Relaxed structures: amorphous Y83Sc17 oxide

A learned potential made each cell by melting and quenching, and DFT then relaxed it at 0 K.

A cell of the glass, with its volume free (O60Sc7Y33), relaxed in r2SCAN+rVV10:
100
Lattice="11.2567 0 0 0 11.2567 0 0 0 11.2567" pbc="T T T"
O 3.909 1 0.389
Y 11.117 9.063 0.45
Y 5.185 10.479 0.489
Y 8.09 2.205 0.633
Y 1.75 4.023 0.589
Sc 3.362 7.91 0.745
Sc 6.455 6.731 0.758
Y 10.043 5.763 0.886
O 1.188 2.113 1.524
Y 4.701 2.977 1.546
O 9.791 1.249 1.612
O 9.198 3.883 1.599
O 9.045 9.593 1.637
O 5.826 4.97 1.717
O 3.431 9.657 1.694
O 8.114 6.475 2.023
O 5.209 7.682 1.97
O 0.603 10.305 2.025
O 10.907 7.563 2.079
Y 2.435 0.267 2.239
O 0.416 4.82 2.151
O 6.726 2.493 2.38
O 3.137 4.231 2.505
O 2.563 7.095 2.524
O 5.923 10.682 2.498
Y 7.636 4.469 3.043
Y 10.785 2.982 3.061
O 3.913 1.651 3.189
Y 9.789 11.068 3.218
Y 4.565 5.953 3.298
Y 8.939 8.026 3.281
Sc 1.217 8.6 3.327
Sc 1.586 5.468 3.656
Y 4.787 9.267 3.789
Y 6.166 0.998 3.937
O 2.43 10.102 4.173
O 11.052 1.156 4.363
O 10.769 9.389 4.367
Sc 3.277 2.948 4.592
O 9.062 3.565 4.61
O 7.207 8.732 4.562
O 6.333 5.178 4.652
O 8.178 0.443 4.784
O 0.614 4.077 4.768
O 3.317 4.926 4.906
O 9.248 6.809 5.045
O 1.251 7.067 4.967
O 4.685 7.422 5.061
O 5.289 10.79 5.358
O 5.108 2.471 5.459
Y 1.114 11.228 5.653
Y 6.906 6.993 5.813
Y 10.145 5.037 5.919
O 2.422 1.768 5.986
Y 9.323 1.818 6.206
Y 10.91 8.136 6.166
Y 6.18 4.03 6.537
Y 3.234 6.395 6.486
Y 7.275 10.149 6.492
Y 4.372 0.839 6.923
O 11.157 1.004 7.19
O 9.234 9.068 7.167
O 8.065 5.543 7.333
O 0.796 9.653 7.308
O 7.682 2.837 7.458
O 10.4 3.583 7.486
O 8.495 0.334 7.689
Y 1.172 2.846 7.657
O 5.123 5.673 7.651
O 6.756 8.191 7.656
O 2.073 4.901 7.801
O 10.691 6.651 7.828
O 5.859 11.007 8.073
O 2.957 7.768 8.207
Y 10.277 10.598 8.382
O 2.893 0.4 8.499
O 4.831 2.512 8.492
Y 8.663 7.418 8.64
Y 7.012 1.34 8.954
Y 8.871 4.095 9.02
Y 5.093 7.942 9.044
Y 1.159 6.354 9.103
Y 2.195 9.682 9.144
Y 5.169 4.514 9.616
Sc 3.369 1.802 9.88
O 1.466 2.494 9.895
O 9.509 9.095 10.037
O 9.406 2.067 10.052
O 0.464 10.713 10.212
O 6.933 3.372 10.265
O 8.61 5.958 10.326
O 3.985 9.252 10.376
O 0.273 5.11 10.611
O 4.818 6.465 10.661
O 1.561 7.961 10.772
O 6.672 8.517 10.843
O 3.737 3.628 10.911
O 7.116 0.292 10.99
Y 11.203 1.364 11.081
Sc 8.086 9.789 11.211

A cell of the glass, with its volume free (O60Sc7Y33), relaxed in r2SCAN+rVV10:
100
Lattice="11.2787 0 0 0 11.2787 0 0 0 11.2787" pbc="T T T"
Sc 7.26 10.857 0.016
O 5.703 2.388 0.108
O 6.584 8.882 0.602
O 0.006 2.284 0.689
Y 2.395 10.27 0.761
O 0.293 5.237 0.91
Y 10.282 0.345 1.057
O 3.836 4.032 1.174
Y 9.469 4.525 1.229
Sc 4.202 1.839 1.401
Y 3.955 6.41 1.404
Y 0.504 7.309 1.442
Y 8.636 8.185 1.389
Sc 7.18 2.159 1.515
Y 1.546 3.607 1.634
O 10.623 9.152 1.64
O 2.573 8.118 1.87
O 4.19 11.04 1.966
O 6.921 0.182 2.1
O 8.645 2.987 2.507
Y 5.717 9.457 2.556
O 1.429 11.067 2.553
O 8.864 6.14 2.696
O 5.635 2.481 2.923
O 5.376 7.169 2.867
O 2.661 5.411 2.969
O 2.841 2.278 3.055
O 9.957 0.191 3.264
O 11.225 3.668 3.431
O 7.753 8.872 3.393
O 0.196 7.483 3.603
Y 0.228 9.713 3.631
Y 4.371 4.123 3.795
Y 3.091 0.012 3.911
Sc 6.155 1 4.145
Sc 9.648 2.17 4.093
Y 7.137 6.758 4.214
Y 2.305 7.146 4.23
Y 10.295 5.57 4.42
O 5.254 10.485 4.514
O 2.445 9.327 4.836
Y 8.697 10.389 4.782
O 7.947 1.223 4.9
Y 1.354 2.724 4.901
O 6.107 4.955 5.126
O 3.228 3.712 5.477
O 9.255 3.809 5.501
O 10.876 1.523 5.615
O 0.762 6.072 5.612
O 2.361 0.948 5.696
O 9.055 7.049 5.701
O 10.658 9.75 5.662
O 5.562 1.852 5.888
O 3.641 6.689 5.856
O 6.302 7.741 5.986
Y 4.436 8.997 6.142
Y 7.23 3.376 6.218
Y 11.094 7.795 6.773
O 7.823 10.029 6.752
Y 2.279 5.178 6.932
Y 0.762 0.051 7.012
Y 3.694 2.186 7.1
O 1.124 3.332 7.08
Sc 7.973 8.114 7.134
Y 5.423 6.047 7.29
Y 10.256 2.843 7.437
Y 6.569 0.319 7.512
O 4.535 10.742 7.462
O 8.055 1.979 7.807
O 4.03 4.444 8.062
O 7.042 4.555 8.134
O 4.325 7.905 8.099
O 0.778 9.361 8.123
O 1.266 6.58 8.246
O 9.629 7.782 8.391
O 2.473 0.876 8.48
O 10.934 1.118 8.52
O 6.931 7.29 8.672
O 5.2 1.93 8.804
O 10.123 4.479 9.022
Y 2.411 8.276 9.039
Sc 4.136 0.209 9.437
Y 8.454 5.866 9.451
O 6.226 10.674 9.613
Y 7.235 2.734 9.693
Y 5.525 8.376 9.932
Y 0.501 5.468 9.953
Y 10.62 9.1 9.988
Y 1.11 1.662 10.057
Y 4.149 4.019 10.229
O 1.955 3.853 10.318
O 3.66 9.62 10.317
O 4.471 6.339 10.585
O 1.032 7.787 10.66
O 0.548 10.853 10.904
O 7.883 4.386 11.047
O 8.979 9.97 11.149
O 3.076 1.12 11.152
O 9.627 6.869 11.165
O 8.288 1.355 11.253

A cell of the glass, with its volume free (O60Sc7Y33), relaxed in r2SCAN+rVV10:
100
Lattice="11.2131 0 0 0 11.2131 0 0 0 11.2131" pbc="T T T"
Y 5.402 5.824 0.112
O 1.414 7.51 0.057
Y 10.554 3.41 0.416
O 9.111 5.15 0.499
O 9.059 1.657 0.609
O 3.353 4.906 0.619
Y 7.246 8.816 0.688
Y 7.533 3.345 0.946
Y 0.265 9.212 1.065
O 9.22 9.899 1.089
O 3.364 1.558 1.273
O 2.663 9.973 1.292
O 5.229 7.613 1.492
O 5.892 10.374 1.525
O 5.978 2.011 1.564
O 0.464 1.827 1.712
O 0.306 4.749 1.943
Y 1.856 6.243 1.888
O 6.092 4.831 1.96
Y 4.209 3.388 2.354
Y 9.891 0.729 2.527
Y 9.567 5.783 2.541
O 7.984 7.549 2.538
O 10.896 7.523 2.462
Y 2.016 0.525 2.725
O 9.097 3.383 2.705
Y 4.285 9.245 2.728
O 0.101 10.234 3.016
Y 6.679 0.532 3.08
Sc 6.341 6.544 3.098
O 2.494 7.946 3.217
O 3.052 5.171 3.514
Y 0.207 3.381 3.731
Y 9.445 8.782 3.704
O 8.533 10.705 3.839
O 2.158 2.403 3.941
O 4.901 3.041 4.331
O 5.246 7.748 4.29
O 5.197 10.864 4.253
O 10.619 1.501 4.565
O 10.164 5.006 4.595
O 7.307 5.649 4.615
O 2.344 10.843 4.604
O 7.499 1.708 4.718
Sc 3.37 6.863 4.657
Y 8.297 3.683 4.96
Y 1.212 9.011 5.012
Y 3.104 3.855 5.43
O 1.614 6.776 5.744
O 10.149 7.937 5.665
Y 1.388 1.141 5.797
Y 5.596 1.72 5.919
O 3.253 8.649 5.9
Y 5.311 9.433 5.927
Y 9.007 0.525 6.05
O 0.904 3.611 6.216
O 4.096 5.631 6.248
Y 11.114 5.772 6.395
O 0.14 10.511 6.382
Y 6.25 5.849 6.505
O 3.482 2.069 6.579
O 7.588 9.721 6.733
O 9.26 2.92 6.799
O 6.528 3.712 6.814
O 7.258 1.072 7.285
O 5.367 7.802 7.362
O 4.928 11.075 7.429
Y 3.195 7.202 7.601
Y 9.056 8.283 7.693
O 1.479 1.218 8.145
O 7.593 6.605 8.118
Y 10.944 2.757 8.174
Sc 3.513 1.068 8.308
O 9.915 0.72 8.44
Sc 6.694 10.775 8.438
Y 7.614 2.783 8.525
O 1.715 5.764 8.536
O 10.193 6.288 8.461
Y 0.598 10.433 8.546
O 1.962 8.625 8.776
Sc 6.208 7.891 9.146
O 10.517 8.838 9.277
Sc 0.554 7.238 9.433
O 7.878 9.406 9.477
O 9.432 3.632 9.552
O 3.828 2.427 9.725
O 4.34 6.889 9.681
Y 2.79 4.365 9.814
Sc 8.508 5.568 9.793
O 6.934 0.97 9.947
O 3.146 11.04 9.924
O 5.416 9.545 10.118
O 0.985 3.22 10.181
O 6.816 4.296 10.204
Y 9.184 11.151 10.391
Y 3.321 8.923 10.558
O 7.184 6.983 10.717
O 0.25 10.991 10.79
Y 1.839 1.3 10.92
Y 5.094 0.626 11.212

A cell of the glass, with its volume free (O60Sc6Y34), relaxed in r2SCAN+rVV10:
100
Lattice="11.2248 0 0 0 11.2248 0 0 0 11.2248" pbc="T T T"
Y 9.198 6.972 0.051
Y 9.255 0.916 0.185
O 5.424 7.494 0.178
Y 1.185 3.485 0.267
O 10.158 2.852 0.396
Y 3.482 8.891 0.417
O 8.172 9.091 0.581
O 5.48 10.291 0.614
Y 6.96 3.819 0.727
Y 4.168 5.73 0.743
O 10.962 10.779 0.675
O 2.484 1.973 1.005
Y 1.017 6.561 1.526
O 5.523 1.658 1.669
Y 1.666 0.236 1.929
O 2.184 4.573 1.918
O 3.104 7.196 1.921
Y 6.714 8.098 1.873
O 10.373 7.638 1.974
O 5.305 4.509 2.058
O 7.744 6.218 2.149
Y 9.723 9.749 2.16
O 3.024 9.784 2.436
O 8.984 0.795 2.548
Y 3.826 2.855 2.51
Sc 9.722 3.167 2.563
O 7.759 3.395 2.719
Y 4.951 10.891 2.794
O 10.548 5.036 2.912
O 0.336 2.176 2.971
Sc 9.3 6.599 3.513
O 5.48 8.742 3.46
O 3.402 0.955 3.58
O 8.294 8.554 3.626
Sc 6.512 4.784 3.698
Y 1.153 4.133 3.894
Y 3.486 7.894 3.942
O 11.01 10.375 3.884
Sc 10.61 1.09 4.432
Y 7.451 1.694 4.472
O 2.199 6.03 4.533
O 5.13 6.162 4.502
O 3.014 3.343 4.585
O 5.964 0.075 4.66
O 9.446 2.849 4.652
O 5.723 3.226 4.665
O 7.946 5.694 4.954
Y 6.626 7.674 5.155
Y 9.446 9.524 5.306
O 10.109 7.324 5.43
Y 4.254 1.684 5.577
O 2.249 8.427 5.67
O 9.087 0.435 5.797
Y 3.847 4.941 5.826
O 0.312 4.444 5.914
O 0.64 1.064 6.003
Y 0.887 6.703 6.13
Y 9.346 4.389 6.268
O 5.014 8.523 6.274
Y 1.58 10.25 6.547
O 7.738 8.971 6.636
O 6.412 1.507 6.702
Y 5.959 10.491 6.79
O 3.682 11.101 6.9
Y 1.111 2.895 7.245
O 3.353 3.029 7.173
O 10.606 9.708 7.173
Sc 10.353 0.525 7.579
O 2.345 5.83 7.567
O 10.069 2.602 7.73
Y 3.681 7.757 7.748
O 4.939 5.679 7.789
Y 9.382 7.903 7.933
O 7.942 4.039 8.069
O 10.342 5.851 8.052
O 1.611 8.47 8.279
Y 7.574 1.787 8.429
O 1.141 0.233 8.492
Y 6.737 5.569 9.038
Y 3.358 0.129 9.108
Y 3.726 4.037 9.078
O 6.232 11.15 9.064
O 9.258 0.396 9.248
O 0.994 3.585 9.294
O 7.684 7.524 9.275
O 4.319 9.131 9.332
Y 1.039 6.478 9.422
Y 9.917 4.085 9.523
O 10.381 8.073 9.809
O 4.28 1.929 9.853
Y 0.579 9.749 9.999
Y 6.443 9.193 10.088
O 5.434 4.541 10.446
O 2.627 5.267 10.533
O 7.375 2.002 10.707
O 8.261 5.067 10.666
Sc 5.614 1.008 11.035
O 2.395 10.652 10.973
O 11.046 5.556 11.092
O 1.55 7.934 11.07

A cell of the glass, with its volume free (O60Sc7Y33), relaxed in r2SCAN+rVV10:
100
Lattice="11.2527 0 0 0 11.2527 0 0 0 11.2527" pbc="T T T"
Y 11.029 8.645 0.022
Y 6.413 9.587 0.054
Sc 2.066 3.925 0.158
Y 9.624 3.778 0.563
Y 3.943 6.955 0.562
O 4.621 11.007 0.694
O 9.392 7.444 0.865
O 0.568 10.508 1.139
O 1.808 2.038 1.216
Sc 3.731 1.502 1.303
O 9.95 1.642 1.305
O 7.707 4.352 1.309
O 6.678 7.818 1.339
O 1.57 7.668 1.432
O 8.195 10.355 1.368
O 2.113 4.648 2.078
O 4.751 5.755 2.273
O 4.233 8.574 2.31
Y 2.218 9.604 2.26
O 4.61 2.832 2.445
O 10.716 4.712 2.36
Sc 8.431 8.322 2.408
Y 10.039 11.161 2.664
Y 6.741 3.248 2.887
O 3.288 0.308 2.994
O 10.242 9.007 3.016
Y 0.748 2.889 3.066
Y 0.967 6.359 3.052
Sc 5.705 7.264 3.112
Y 5.26 10.434 3.123
Sc 3.642 4.429 3.323
O 6.362 1.005 3.684
O 7.734 6.692 3.668
O 0.346 0.937 3.867
O 6.917 9.173 3.983
Y 9.407 5.156 4.159
O 1.729 9.301 4.328
O 2.551 2.865 4.457
O 8.088 3.476 4.484
O 2.564 5.671 4.737
O 9.354 11.143 4.687
O 10.9 6.782 4.793
Y 4.717 1.896 4.922
O 10.972 3.567 4.945
O 5.359 4.006 4.853
Y 2.082 0.279 4.983
O 4.988 7.298 5.033
Y 10.828 9.177 5.099
O 4.321 10.356 5.172
Y 7.447 10.826 5.521
Y 7.227 7.522 5.731
Y 3.136 8.453 5.891
Y 10.262 1.47 6.046
Y 1.403 4.1 6.168
Y 4.362 5.495 6.199
O 8.685 5.761 6.229
O 9.042 8.65 6.428
O 0.417 10.914 6.372
O 6.171 1.113 6.502
O 3.362 1.182 6.519
Y 7.312 4.086 6.499
O 1.02 8.116 6.906
Y 10.337 6.881 7.104
O 6.216 6.056 7.206
O 6.37 9.318 7.214
Sc 4.751 10.938 7.172
O 8.727 0.144 7.326
O 8.916 2.849 7.291
O 0.662 2.441 7.46
O 3.289 4.067 7.631
O 3.618 6.983 7.651
O 3.177 9.739 7.744
O 0.42 5.319 7.848
Y 0.755 9.891 8.279
Y 2.746 1.961 8.416
O 6.273 3.401 8.362
Y 7.39 1.544 8.459
Y 5.572 7.647 8.645
Y 8.607 9.554 8.551
Y 10.336 3.663 8.743
Y 1.838 6.792 8.812
O 4.543 0.57 8.938
O 10.442 8.241 8.945
Y 4.716 4.329 9.432
O 1.683 0.35 9.508
O 7.393 8.18 9.798
O 7.35 11.039 9.903
O 1.697 8.682 9.991
Y 3.417 10.309 10.002
O 9.045 2.152 10.071
O 9.269 5.078 10.079
O 10.192 10.626 10.176
O 2.764 5.595 10.449
O 5.581 6.044 10.359
O 4.619 8.576 10.418
O 3.57 2.833 10.597
O 0.387 3.308 10.553
Sc 8.767 0.448 11.094
Y 0.4 1.056 11.073
Y 7.732 6.315 11.111

A cell of the glass, with its volume free (O60Sc7Y33), relaxed in r2SCAN+rVV10:
100
Lattice="11.2464 0 0 0 11.2464 0 0 0 11.2464" pbc="T T T"
O 5.152 2.999 0.029
O 7.833 4.537 0.049
Y 10.846 9.146 0.039
O 10.81 2.975 0.14
O 2.75 4.927 0.129
O 6.151 10.65 0.334
O 7.638 1.905 0.571
O 9.322 10.878 0.563
Sc 5.212 8.936 0.703
O 0.782 7.172 0.77
Y 7.83 6.635 0.939
Y 1.353 3.643 1.305
Sc 5.836 1.372 1.411
Y 2.257 0.215 1.537
Y 9.886 1.489 1.518
Y 4.545 4.654 1.527
O 9.355 8.184 1.51
Sc 7.573 3.824 1.94
Y 2.401 8.077 1.971
O 3.844 9.749 2.048
Y 7.966 9.843 1.993
O 0.836 9.743 2.189
O 0.906 1.752 2.26
O 6.367 5.557 2.269
O 6.378 8.376 2.281
O 4.071 1.023 2.634
O 9.016 5.335 2.558
O 3.726 6.444 2.595
Y 10.679 6.799 2.611
O 5.822 3.001 2.668
O 3.101 3.714 2.823
O 6.65 0.196 2.987
O 8.741 2.596 3.057
O 0.367 4.644 3.204
O 10.376 0.666 3.658
Sc 4.874 10.726 3.749
O 1.452 7.401 3.824
Y 5.535 6.991 3.865
O 8.858 9.915 3.895
Sc 4.331 2.585 4.054
Y 2.292 5.316 4.12
Y 11.179 9.874 4.229
Sc 0.701 1.737 4.262
Y 9.744 4.083 4.289
Y 8.299 0.746 4.495
O 10.048 7.725 4.507
O 1.582 0.153 4.93
O 4.468 9.027 4.927
O 4.506 0.897 5.33
O 7.125 6.902 5.338
O 4.003 6.154 5.393
O 2.583 3.168 5.464
O 5.435 3.618 5.618
Y 8.223 8.763 5.578
O 10.879 2.679 5.706
O 6.859 10.761 5.796
O 7.915 2.574 5.86
Y 2.704 7.914 5.875
Sc 10.849 6.965 6.122
O 9.74 5.212 6.165
O 1.43 5.876 6.239
O 0.715 8.778 6.195
O 9.657 11.046 6.449
Y 7.48 4.996 6.643
Y 2.595 1.08 6.71
Y 6.006 1.8 6.814
Y 3.892 4.524 6.856
Y 5.252 9.896 6.956
Y 0.587 4.044 7.234
O 9.475 7.97 7.224
Y 9.298 1.839 7.351
O 3.672 8.504 7.789
Y 10.836 9.752 7.807
O 4.107 0.128 8.021
O 6.646 6.281 8.141
O 1.224 0.032 8.155
O 2.223 2.792 8.209
O 5.229 3.234 8.325
O 8.329 3.938 8.432
O 7.463 1.242 8.611
O 6.583 9.257 8.569
O 10.704 2.694 8.655
O 3.563 5.611 8.831
O 0.385 5.286 9.038
Y 8.206 7.675 8.999
Y 5.007 7.271 9.116
O 0.899 8.54 9.349
Y 2.618 9.885 9.306
O 9.391 9.587 9.515
Y 0.864 1.544 9.793
Y 6.912 3.072 9.914
Y 3.556 3.477 9.861
Y 9.816 4.509 9.99
Y 1.753 6.562 10.037
Y 7.651 10.826 9.968
O 9.334 6.629 10.451
O 6.436 7.659 10.802
O 3.581 8.295 10.762
O 1.272 10.823 10.9
O 2.398 2.102 11.198
